Relaxed structures from a DFT study of Ti3O5 (C2/m)

They can include metastable forms and reference structures, such as a clean host or a free molecule. Learned potentials proposed many of the starting structures, and made any amorphous part.

A crystal (Ti3O5), relaxed in rev-vdW-DF2:
{"group": "C2/c", "cell": {"a": 10.101, "b": 5.037, "c": 7.205, "beta": 112.03}, "sites": [["O", "4e", 0, 0.3138, 0.75], ["O", "8f", 0.0821, 0.1575, 0.4412], ["O", "8f", 0.1898, 0.336, 0.1527], ["Ti", "4b", 0, 0.5, 0], ["Ti", "8f", 0.1278, 0.0135, 0.7179]]}

A crystal (Ti3O5), relaxed in rev-vdW-DF2:
{"group": "C2/m", "cell": {"a": 9.705, "b": 3.846, "c": 9.296, "beta": 91.08}, "sites": [["O", "4i", 0.0423, 0, 0.3472], ["O", "4i", 0.0866, 0.5, 0.8404], ["O", "4i", 0.1296, 0, 0.057], ["O", "4i", 0.1715, 0.5, 0.5549], ["O", "4i", 0.2436, 0, 0.743], ["Ti", "4i", 0.0561, 0, 0.8602], ["Ti", "4i", 0.132, 0, 0.544], ["Ti", "4i", 0.2209, 0, 0.2371]]}

A crystal (Ti3O5), relaxed in rev-vdW-DF2:
{"group": "Cmcm", "cell": {"a": 3.775, "b": 9.829, "c": 9.888}, "sites": [["O", "4c", 0, 0.2632, 0.25], ["O", "8f", 0, 0.1803, 0.564], ["O", "8f", 0, 0.4503, 0.625], ["Ti", "4c", 0, 0.3003, 0.75], ["Ti", "8f", 0, 0.3699, 0.0581]]}
